Relaxed surfaces of Zr6ON2 (P-31m)

Miller indices refer to the conventional cell with roughly a = 5.7 Å, c = 5.2 Å. A slab's termination, or an adsorbate's site, needn't be the most stable one. Unless it was free, the lattice is the bulk crystal's, which may come from another functional.

A (11-21) slab (20 N, 10 O and 60 Zr atoms), relaxed in r2SCAN+rVV10:
90
Lattice="7.6634 0 0 -2.9028 15.0494 0 0 0 27.3812" pbc="T T F"
O -2.781 14.954 8.109
Zr -1.22 13.668 8.515
Zr 0.222 6.139 8.564
N -1.129 11.513 8.618
N 0.913 13.995 8.618
Zr 3.674 1.164 8.707
Zr 5.752 3.757 8.664
N 0.304 4 8.658
N 2.334 6.448 8.663
Zr 2.174 8.679 8.662
Zr 4.333 11.206 8.708
Zr 0.491 1.8 8.966
Zr 4.521 6.633 8.992
Zr -0.875 9.329 8.993
Zr 1.107 11.74 9.045
Zr 3.105 14.214 8.96
Zr 2.552 4.215 9.051
O 4.124 2.914 9.984
O 2.692 10.437 9.97
Zr 5.741 1.587 10.996
Zr 0.122 4.101 11.034
Zr 2.204 6.624 11.035
Zr 4.297 9.103 10.994
Zr -1.316 11.633 11.019
Zr 0.757 14.142 11.017
N 0.325 1.828 11.172
N 4.47 6.854 11.18
N -1.118 9.357 11.183
N 3.029 14.379 11.173
Zr -0.951 7.103 11.37
Zr 1.116 9.611 11.447
Zr 2.549 2.076 11.458
Zr 4.643 4.612 11.452
Zr 3.212 12.147 11.451
Zr -2.397 14.635 11.471
O 0.614 5.816 12.466
O -0.83 13.344 12.459
Zr 4.263 7.003 13.45
Zr -1.309 9.536 13.444
Zr 0.143 1.994 13.455
Zr 2.211 4.496 13.475
Zr 0.761 12.027 13.483
Zr 2.829 14.53 13.451
N 2.379 2.246 13.691
N 4.453 4.767 13.69
N 0.924 9.774 13.691
N 3.004 12.289 13.69
Zr 2.569 0.011 13.932
Zr 4.62 2.518 13.906
Zr 6.688 5.019 13.926
Zr 1.1 7.533 13.93
Zr 3.167 10.036 13.898
Zr 5.237 12.527 13.937
O 6.218 1.198 14.915
O 4.759 8.719 14.923
Zr 2.188 2.401 15.929
Zr 4.283 4.937 15.923
Zr -1.338 7.428 15.91
Zr 0.716 9.916 15.93
Zr 2.813 12.452 15.934
Zr -2.784 14.96 16.012
N 2.361 0.159 16.201
N 6.507 5.185 16.21
N 0.9 7.684 16.208
N 5.047 12.706 16.198
Zr 4.627 0.39 16.346
Zr 6.709 2.912 16.348
Zr 1.09 5.427 16.385
Zr 3.172 7.921 16.364
Zr 5.244 10.43 16.362
Zr -0.368 12.96 16.388
O 2.708 4.1 17.398
O 1.236 11.626 17.411
Zr 4.279 2.799 18.33
Zr 2.822 10.323 18.336
Zr 2.31 0.381 18.389
Zr 6.341 5.214 18.416
Zr 0.823 7.849 18.421
Zr 4.804 12.734 18.388
N 4.498 0.565 18.719
N 6.527 3.014 18.723
Zr 1.079 3.257 18.717
Zr 3.157 5.849 18.674
Zr -0.404 10.857 18.673
Zr 1.755 13.384 18.719
Zr 6.609 0.874 18.817
N 3.015 8.068 18.763
N 5.057 10.55 18.764
Zr 5.148 8.395 18.866
O -0.954 7.109 19.272

A (10-11) slab (6 N, 3 O and 18 Zr atoms), relaxed in r2SCAN+rVV10:
27
Lattice="5.6335 0 0 2.8168 7.127 0 0 0 25.0228" pbc="T T F"
Zr 7.426 6.963 7.678
Zr 3.858 2.789 8.218
N 2.824 0.818 8.319
Zr 4.793 5.884 8.78
O 5.633 3.774 8.965
Zr 0.964 1.696 9.192
N 2.842 6.807 9.512
Zr 1.914 4.707 9.807
Zr 3.779 0.618 10.477
Zr 4.693 3.598 11.083
Zr 3.722 6.623 11.581
N 2.822 4.564 11.901
Zr 1.867 2.531 12.244
O 2.817 0.447 12.511
Zr 6.583 5.49 12.779
N 5.628 3.458 13.122
Zr 4.728 1.399 13.442
Zr 3.757 4.424 13.94
Zr 1.854 0.277 14.546
Zr 6.536 3.315 15.216
N 5.608 1.215 15.511
Zr 7.486 6.326 15.831
O 2.818 4.248 16.058
Zr 3.658 2.138 16.243
N 2.81 0.077 16.704
Zr 4.592 5.232 16.805
Zr 1.025 1.059 17.345

A (10-10) slab (6 N, 3 O and 18 Zr atoms), relaxed in r2SCAN+rVV10 with the first 9 atoms held:
27
Lattice="5.1953 0 0 0 5.6335 0 0 0 28.0101" pbc="T T F"
Zr 1.329 0.929 12.379
O 0 2.817 12.379
Zr 3.866 4.704 12.379
N 2.598 0 14.005
Zr 3.866 1.873 14.014
Zr 1.329 3.761 14.014
Zr 1.329 0.944 15.623
N 2.598 2.817 15.631
Zr 3.866 4.69 15.623
O 0 0 7.647
Zr 3.991 1.741 7.65
Zr 1.204 3.893 7.65
N 2.598 2.817 9.017
Zr 1.347 0.956 9.156
Zr 3.849 4.678 9.156
N 2.598 0 10.762
Zr 3.87 1.874 10.752
Zr 1.325 3.76 10.752
O 0 0 17.245
Zr 3.838 1.887 17.248
Zr 1.358 3.747 17.248
Zr 1.204 1.017 18.889
Zr 3.991 4.617 18.889
N 2.598 2.817 18.97
N 2.598 0 20.257
Zr 3.722 1.708 20.485
Zr 1.473 3.925 20.485

A (0001) slab (6 N, 3 O and 18 Zr atoms), relaxed in r2SCAN+rVV10 with the first 9 atoms held:
27
Lattice="5.6335 0 0 -2.8168 4.8788 0 0 0 29.2569" pbc="T T F"
Zr 1.888 0 12.695
Zr -0.944 1.635 12.695
Zr 1.873 3.244 12.695
N 2.817 1.626 13.964
N 0 3.253 13.964
Zr 3.746 0 15.233
Zr 0.944 1.635 15.233
Zr -1.873 3.244 15.233
O 0 0 16.562
Zr 1.977 0 7.497
Zr -0.989 1.712 7.497
Zr 1.828 3.167 7.497
N 2.817 1.626 8.796
N 0 3.253 8.796
Zr 3.75 0 10.025
Zr 0.942 1.631 10.025
Zr -1.875 3.248 10.025
O 0 0 11.357
Zr 1.898 0 17.898
Zr -0.949 1.644 17.898
Zr 1.868 3.235 17.898
N 2.817 1.626 19.102
N 0 3.253 19.102
Zr 3.787 0 20.407
Zr 0.923 1.599 20.407
Zr -1.893 3.28 20.407
O 0 0 21.363

A (2-1-11) slab (10 N, 5 O and 30 Zr atoms), relaxed in r2SCAN+rVV10:
45
Lattice="7.6634 0 0 1.4514 7.5247 0 0 0 27.3812" pbc="T T F"
N 5.221 6.346 7.907
Zr 3.649 5.245 8.524
O 3.548 2.975 8.556
Zr 0.174 0.22 8.676
Zr 5.768 2.707 8.714
Zr 3.323 0.625 8.912
Zr 6.875 5.681 8.933
Zr 1.302 3.089 9.017
N 3.222 6.876 9.934
N 7.365 1.869 9.996
Zr 5.752 0.563 10.994
Zr 3.736 3.079 11.024
Zr 1.658 5.585 11.023
O 7.056 5.79 11.203
Zr 1.277 1.031 11.405
Zr 6.847 3.52 11.419
Zr 4.748 6.035 11.435
N 3.215 4.757 12.45
N 5.277 2.253 12.471
Zr 3.746 0.955 13.491
Zr 1.663 3.485 13.486
Zr 7.244 5.974 13.494
O 1.451 1.198 13.691
Zr 6.82 1.441 13.89
Zr 4.774 3.947 13.887
Zr 2.691 6.436 13.896
N 5.289 0.143 14.91
N 1.139 5.164 14.931
Zr 7.27 3.887 15.946
Zr 1.626 1.366 15.976
Zr 5.171 6.402 15.962
O 4.962 4.131 16.179
Zr 4.815 1.834 16.387
Zr 2.696 4.336 16.359
Zr 8.282 6.842 16.358
N 3.201 0.527 17.385
N 1.132 3.046 17.447
Zr 5.143 4.24 18.448
Zr 3.052 6.832 18.364
Zr 7.243 1.772 18.47
Zr 2.729 2.176 18.705
Zr 6.25 7.214 18.667
O 8.47 6.946 18.825
Zr 8.369 4.676 18.857
N 6.796 3.575 19.474

A (11-21) slab (10 N, 5 O and 30 Zr atoms), relaxed in r2SCAN+rVV10 with the first 18 atoms held:
45
Lattice="7.6634 0 0 1.4514 7.5247 0 0 0 26.3681" pbc="T T F"
O 7.663 6.327 11.439
Zr 0.143 0.118 12.465
Zr 5.736 2.616 12.452
Zr 3.655 5.137 12.452
N 7.973 2.364 12.678
N 3.832 7.381 12.678
Zr 2.547 2.102 12.89
Zr 8.15 4.608 12.903
Zr 6.069 7.13 12.903
O 4.141 3.419 13.916
Zr 7.796 2.229 14.929
Zr 5.736 4.735 14.942
Zr 3.666 7.233 14.929
N 7.973 4.473 15.154
N 5.902 6.982 15.154
Zr 4.628 1.701 15.379
Zr 2.547 4.222 15.379
Zr 8.139 6.719 15.366
Zr 7.27 6.002 7.546
N 5.908 0.609 7.65
N 1.717 5.685 7.65
Zr 3.691 0.87 7.667
Zr 1.553 3.46 7.667
Zr 6.143 2.792 7.983
Zr 3.905 5.503 7.983
Zr 0.484 0.399 8.054
O 2.067 1.707 8.958
Zr 5.719 0.517 10.025
Zr 3.673 3.032 9.974
Zr 1.591 5.517 10.025
N 5.918 2.78 10.174
N 3.85 5.284 10.174
Zr 2.58 0.002 10.439
Zr 0.49 2.533 10.439
Zr 6.094 5.031 10.354
O 0.641 0.529 16.4
Zr 2.218 1.831 17.365
Zr 7.861 4.316 17.409
Zr 5.726 6.902 17.409
Zr 6.66 1.309 17.68
Zr 2.547 6.292 17.68
N 4.461 1.592 17.765
N 2.408 4.079 17.765
Zr 4.551 3.757 17.88
O 6.101 5.037 18.326

A (11-22) slab (12 N, 6 O and 36 Zr atoms), relaxed in r2SCAN+rVV10:
54
Lattice="7.6634 0 0 0 9.7576 0 0 0 25.1534" pbc="T T F"
Zr 5.702 0 7.653
N 7.402 1.583 7.728
Zr 5.799 3.137 7.662
Zr 5.799 6.621 7.662
N 7.402 8.174 7.728
O 3.519 0 8.011
Zr 1.165 0 8.078
Zr 1.143 3.224 8.192
Zr 1.143 6.533 8.192
Zr 3.666 1.639 9.414
Zr 3.717 4.879 9.397
Zr 3.666 8.119 9.414
N 5.268 3.241 9.725
O 1.459 4.879 9.651
N 5.268 6.516 9.725
Zr 6.838 4.879 9.976
Zr 6.852 1.621 10.066
Zr 6.852 8.137 10.066
Zr 1.672 0 11.32
Zr 1.648 3.256 11.306
Zr 1.648 6.502 11.306
O 7.037 0 11.645
N 3.198 1.633 11.637
N 3.198 8.125 11.637
Zr 4.748 0 11.937
Zr 4.77 3.223 11.891
Zr 4.77 6.535 11.891
Zr 7.269 4.879 13.217
Zr 7.248 1.656 13.262
Zr 7.248 8.102 13.262
N 1.156 3.246 13.517
O 4.98 4.879 13.508
N 1.156 6.511 13.517
Zr 2.706 1.623 13.848
Zr 2.682 4.879 13.833
Zr 2.706 8.135 13.848
Zr 5.166 3.258 15.087
Zr 5.166 6.499 15.087
Zr 5.179 0 15.178
N 6.75 1.638 15.429
N 6.75 8.12 15.429
O 2.895 0 15.502
Zr 0.688 3.24 15.74
Zr 0.688 6.517 15.74
Zr 0.637 0 15.756
Zr 3.211 1.655 16.961
Zr 3.211 8.103 16.961
O 0.835 4.879 17.143
Zr 3.19 4.879 17.076
N 4.616 3.296 17.426
N 4.616 6.462 17.426
Zr 6.218 1.742 17.492
Zr 6.316 4.879 17.501
Zr 6.218 8.016 17.492

A (3-1-22) slab (14 N, 7 O and 42 Zr atoms), relaxed in r2SCAN+rVV10:
63
Lattice="7.6634 0 0 0.6193 12.3917 0 0 0 25.4749" pbc="T T F"
Zr 8.075 12.138 7.684
Zr 4.444 0.209 8.118
O 4.121 2.458 8.086
N 2.439 5.88 8.09
Zr 1.897 2.154 8.151
Zr 6.377 2.478 8.536
Zr 4 4.661 8.512
N 6.479 11.031 8.689
Zr 0.79 5.03 8.961
Zr 6.012 7.05 9.143
N 0.309 1.096 9.259
Zr 2.886 7.447 9.437
Zr 8.082 9.674 9.557
O 2.677 9.706 9.73
Zr 4.966 9.919 9.898
Zr 2.549 12.001 9.946
N 4.442 5.998 10.212
Zr 6.422 0.019 10.524
Zr 3.939 2.07 10.537
N 6.507 8.466 10.678
Zr 0.824 2.421 10.971
Zr 6.009 4.52 11.026
O 0.61 4.696 11.217
Zr 0.445 6.992 11.441
Zr 2.927 4.898 11.507
N 2.389 0.967 11.746
Zr 4.946 7.369 11.984
Zr 2.497 9.433 11.996
N 4.449 3.427 12.26
Zr 7.013 9.771 12.453
Zr 4.54 11.881 12.493
O 6.831 12.081 12.737
Zr 6.03 2 13.022
Zr 1.459 12.281 12.982
N 0.931 8.344 13.215
Zr 2.883 2.337 13.479
Zr 0.434 4.402 13.491
N 2.991 10.804 13.729
Zr 4.935 4.779 14.034
Zr 2.453 6.872 13.967
O 4.77 7.075 14.257
Zr 7.034 7.251 14.449
Zr 4.556 9.35 14.504
N 6.536 3.305 14.796
Zr 1.44 9.701 14.938
Zr 6.621 11.752 14.951
N 0.938 5.772 15.263
Zr 3.45 12.162 15.529
Zr 0.414 1.852 15.577
O 2.703 2.065 15.745
Zr 4.961 2.097 15.918
Zr 2.494 4.323 16.038
N 5.071 10.675 16.216
Zr 7.031 4.721 16.332
Zr 4.59 6.74 16.513
N 6.564 0.739 16.786
Zr 6.667 9.293 16.939
Zr 1.38 7.11 16.963
Zr 3.483 9.617 17.324
N 2.941 5.891 17.385
O 1.259 9.313 17.389
Zr 0.936 11.562 17.357
Zr 5.588 12.025 17.791

A (20-23) slab (16 N, 8 O and 48 Zr atoms), relaxed in r2SCAN+rVV10 with the first 29 atoms held:
72
Lattice="5.6335 0 0 2.8168 17.9496 0 0 0 27.8852" pbc="T T F"
Zr 4.69 2.444 11.736
Zr 6.577 6.579 11.913
Zr 4.704 10.762 12.202
N 5.634 12.823 12.295
Zr 6.577 14.876 12.393
O 5.634 16.979 12.53
Zr 1.873 1.132 12.668
N 2.817 3.185 12.766
Zr 3.746 5.246 12.859
Zr 1.873 9.429 13.148
Zr 3.761 13.564 13.325
Zr 7.521 17.748 13.614
N 5.634 1.859 13.707
Zr 0.944 3.912 13.805
O 5.634 6.015 13.943
Zr 4.69 8.117 14.08
N 5.634 10.171 14.178
Zr 6.563 12.231 14.271
Zr 4.69 16.415 14.561
Zr 3.761 2.6 14.737
Zr 1.888 6.784 15.026
N 2.817 8.845 15.119
Zr 3.761 10.898 15.217
O 2.817 13.001 15.355
Zr 7.506 15.103 15.492
N 2.817 17.156 15.59
Zr 0.929 1.267 15.683
Zr 4.69 5.451 15.973
Zr 6.577 9.586 16.149
Zr 7.43 17.381 7.687
Zr 4.741 16.215 8.513
N 2.811 0.265 8.556
Zr 3.835 2.188 8.767
Zr 1.778 6.402 9.059
Zr 7.649 14.791 9.363
Zr 0.94 0.94 9.54
N 2.823 16.867 9.521
O 5.618 3.017 9.723
Zr 4.772 5.115 9.926
N 5.616 7.233 9.883
Zr 6.655 9.185 10.181
Zr 4.667 13.333 10.376
Zr 6.61 17.574 10.587
Zr 1.914 3.765 10.716
N 2.841 5.873 10.844
Zr 3.756 7.909 10.945
O 2.799 9.996 11.107
Zr 1.898 12.09 11.306
N 2.826 14.173 11.365
Zr 3.746 16.218 11.453
Zr 4.727 13.756 16.454
N 5.628 15.811 16.528
Zr 6.562 17.878 16.564
O 2.839 2.03 16.776
Zr 1.881 4.118 16.939
N 2.795 6.155 17.038
Zr 3.726 8.262 17.157
Zr 7.502 12.388 17.295
Zr 3.717 16.541 17.58
Zr 4.615 2.848 17.699
N 5.655 4.791 17.998
Zr 6.5 6.899 17.958
O 5.644 9.002 18.177
Zr 4.687 11.09 18.336
N 5.626 13.1 18.404
Zr 6.589 15.172 18.52
Zr 3.853 5.623 18.824
Zr 1.793 9.799 19.104
N 2.833 11.735 19.341
O 2.82 15.747 19.273
Zr 3.663 13.863 19.406
Zr 6.685 12.543 20.177

A (0001) slab (12 N, 6 O and 36 Zr atoms), relaxed in r2SCAN+rVV10:
54
Lattice="5.6335 0 0 0 9.7576 0 0 0 30.5859" pbc="T T F"
O 5.577 0 7.846
Zr 1.781 0 8.811
Zr 4.688 1.627 8.789
Zr 4.83 4.879 8.816
Zr 4.688 8.131 8.789
Zr 1.834 3.168 8.9
Zr 1.834 6.59 8.9
N 2.815 1.62 10.131
N 5.625 3.253 10.141
N 5.625 6.505 10.141
N 2.815 8.138 10.131
Zr 3.77 3.245 11.348
Zr 3.77 6.512 11.348
Zr 3.718 0 11.351
Zr 0.934 1.632 11.374
Zr 0.938 4.879 11.371
Zr 0.934 8.126 11.374
O 5.626 0 12.693
O 2.819 4.879 12.688
Zr 1.891 0 14.032
Zr 4.687 1.639 14.028
Zr 1.88 3.249 14.032
Zr 4.7 4.879 14.027
Zr 1.88 6.509 14.032
Zr 4.687 8.119 14.028
N 2.815 1.625 15.292
N 0.002 3.254 15.294
N 0.002 6.504 15.294
N 2.815 8.132 15.292
Zr 3.75 0 16.559
Zr 0.937 1.63 16.554
Zr 3.764 3.24 16.558
Zr 0.926 4.879 16.553
Zr 3.764 6.518 16.558
Zr 0.937 8.128 16.554
O 5.631 0 17.898
O 2.824 4.879 17.893
Zr 1.878 0 19.215
Zr 4.68 1.634 19.238
Zr 1.883 3.247 19.212
Zr 4.732 4.879 19.235
Zr 1.883 6.51 19.212
Zr 4.68 8.124 19.238
N 2.825 1.626 20.445
N 2.825 8.132 20.445
N 0.002 3.259 20.454
N 0.002 6.498 20.454
Zr 0.983 1.711 21.686
Zr 0.983 8.047 21.686
Zr 3.62 0 21.77
Zr 3.763 3.252 21.796
Zr 1.036 4.879 21.775
Zr 3.763 6.506 21.796
O 2.873 4.879 22.74

A (11-23) slab (14 N, 7 O and 42 Zr atoms), relaxed in r2SCAN+rVV10 with the first 20 atoms held:
63
Lattice="9.7576 0 0 4.8788 9.9196 0 0 0 25.1833" pbc="T T F"
N 6.505 8.881 11.188
N 13.01 8.881 11.188
Zr 3.244 0.429 11.775
Zr 6.514 0.429 11.775
Zr 9.758 0.417 11.782
O 9.758 2.721 11.926
Zr 3.244 5.013 12.077
Zr 6.514 5.013 12.077
Zr 9.758 5.025 12.069
N 8.131 6.481 12.663
N 11.384 6.481 12.663
Zr 6.514 7.949 13.25
Zr 13.002 7.949 13.25
Zr 9.758 7.937 13.258
O 4.879 0.321 13.401
Zr 4.879 2.626 13.545
Zr 1.635 2.613 13.552
Zr 8.123 2.613 13.552
N 3.253 4.081 14.139
N 6.505 4.081 14.139
Zr 3.185 2.329 7.848
Zr 6.573 2.329 7.848
Zr 9.758 2.304 7.8
O 9.758 0.243 7.855
N 8.166 3.903 8.192
N 11.349 3.903 8.192
Zr 9.758 5.243 8.797
Zr 3.24 5.148 8.936
Zr 6.517 5.148 8.936
Zr 9.758 9.714 9.037
O 9.758 7.478 9.126
Zr 6.495 9.814 9.131
Zr 13.02 9.814 9.131
N 3.255 1.337 9.749
N 6.503 1.337 9.749
Zr 4.879 2.798 10.306
Zr 1.621 2.848 10.358
Zr 8.136 2.848 10.358
O 4.879 5.123 10.441
Zr 8.123 7.381 10.587
Zr 11.392 7.381 10.587
Zr 4.879 7.393 10.673
Zr 4.879 5.561 14.688
Zr 8.119 5.592 14.737
Zr 11.396 5.592 14.737
O 4.879 7.841 14.898
Zr 3.248 0.205 14.962
Zr 6.51 0.205 14.962
Zr 9.758 0.252 15.046
N 1.618 1.709 15.582
N 8.139 1.709 15.582
Zr 3.129 3.207 16.167
Zr 6.629 3.207 16.167
O 9.758 5.481 16.226
Zr 9.758 3.314 16.302
Zr 6.545 7.824 16.394
Zr 12.97 7.824 16.394
Zr 9.758 7.649 16.548
N 8.162 9.095 17.131
N 11.353 9.095 17.131
Zr 4.879 0.629 17.441
Zr 1.719 0.769 17.523
Zr 8.038 0.769 17.523

A (21-32) slab (14 N, 7 O and 42 Zr atoms), relaxed in r2SCAN+rVV10 with the first 24 atoms held:
63
Lattice="7.6634 0 0 -0.6193 12.3917 0 0 0 25.2951" pbc="T T F"
Zr 3.666 1.585 10.738
Zr 6.079 3.628 10.781
N 5.902 1.384 11.009
Zr 5.117 11.533 11.25
Zr 0.476 1.17 11.269
N -0.31 11.318 11.51
Zr 7.177 9.074 11.738
Zr 1.927 11.117 11.78
O 2.071 2.665 12.011
Zr 1.595 6.604 12.241
Zr 4.009 8.646 12.284
N 3.832 6.403 12.512
Zr 3.666 4.16 12.753
Zr 6.069 6.188 12.772
N 5.902 3.945 13.013
Zr 5.725 1.702 13.241
Zr 0.476 3.744 13.284
O 0 7.683 13.515
Zr -0.476 11.623 13.745
Zr 2.557 1.274 13.788
N 1.761 11.422 14.016
Zr 1.595 9.178 14.257
Zr 3.998 11.207 14.276
N 3.832 8.964 14.517
O 0.114 0.198 7.939
N 1.774 3.709 7.918
Zr 2.026 5.858 7.919
Zr 7.228 4.011 7.969
Zr 1.655 1.555 8.205
N 3.802 1.262 8.387
Zr 3.997 3.532 8.405
Zr 6.043 1.092 8.762
Zr 3.051 11.508 8.886
O 5.623 5.012 9.003
Zr 5.113 8.979 9.349
Zr -0.163 10.99 9.284
N -0.366 8.746 9.42
Zr 7.2 6.528 9.706
Zr 1.878 8.598 9.796
N 1.744 6.316 9.981
Zr 4.028 6.148 10.247
Zr 1.579 4.048 10.293
O 3.493 10.026 10.486
Zr 3.617 6.72 14.704
Zr 6.078 8.78 14.715
O 6.233 0.322 15.038
Zr 0.493 6.287 15.21
Zr 5.697 4.195 15.271
N 0.321 4.036 15.542
Zr 0.187 1.749 15.708
Zr 2.536 3.829 15.829
N 2.423 1.606 16.109
Zr 4.609 1.344 16.165
Zr 1.54 11.786 16.195
O 4.11 5.332 16.494
Zr 3.751 9.175 16.722
Zr 6.115 11.234 16.658
Zr 5.72 6.792 17.065
N 5.949 9.055 17.075
Zr 0.393 8.753 17.235
N 0.297 6.639 17.55
Zr 0.057 4.508 17.598
Zr 2.516 6.39 17.56
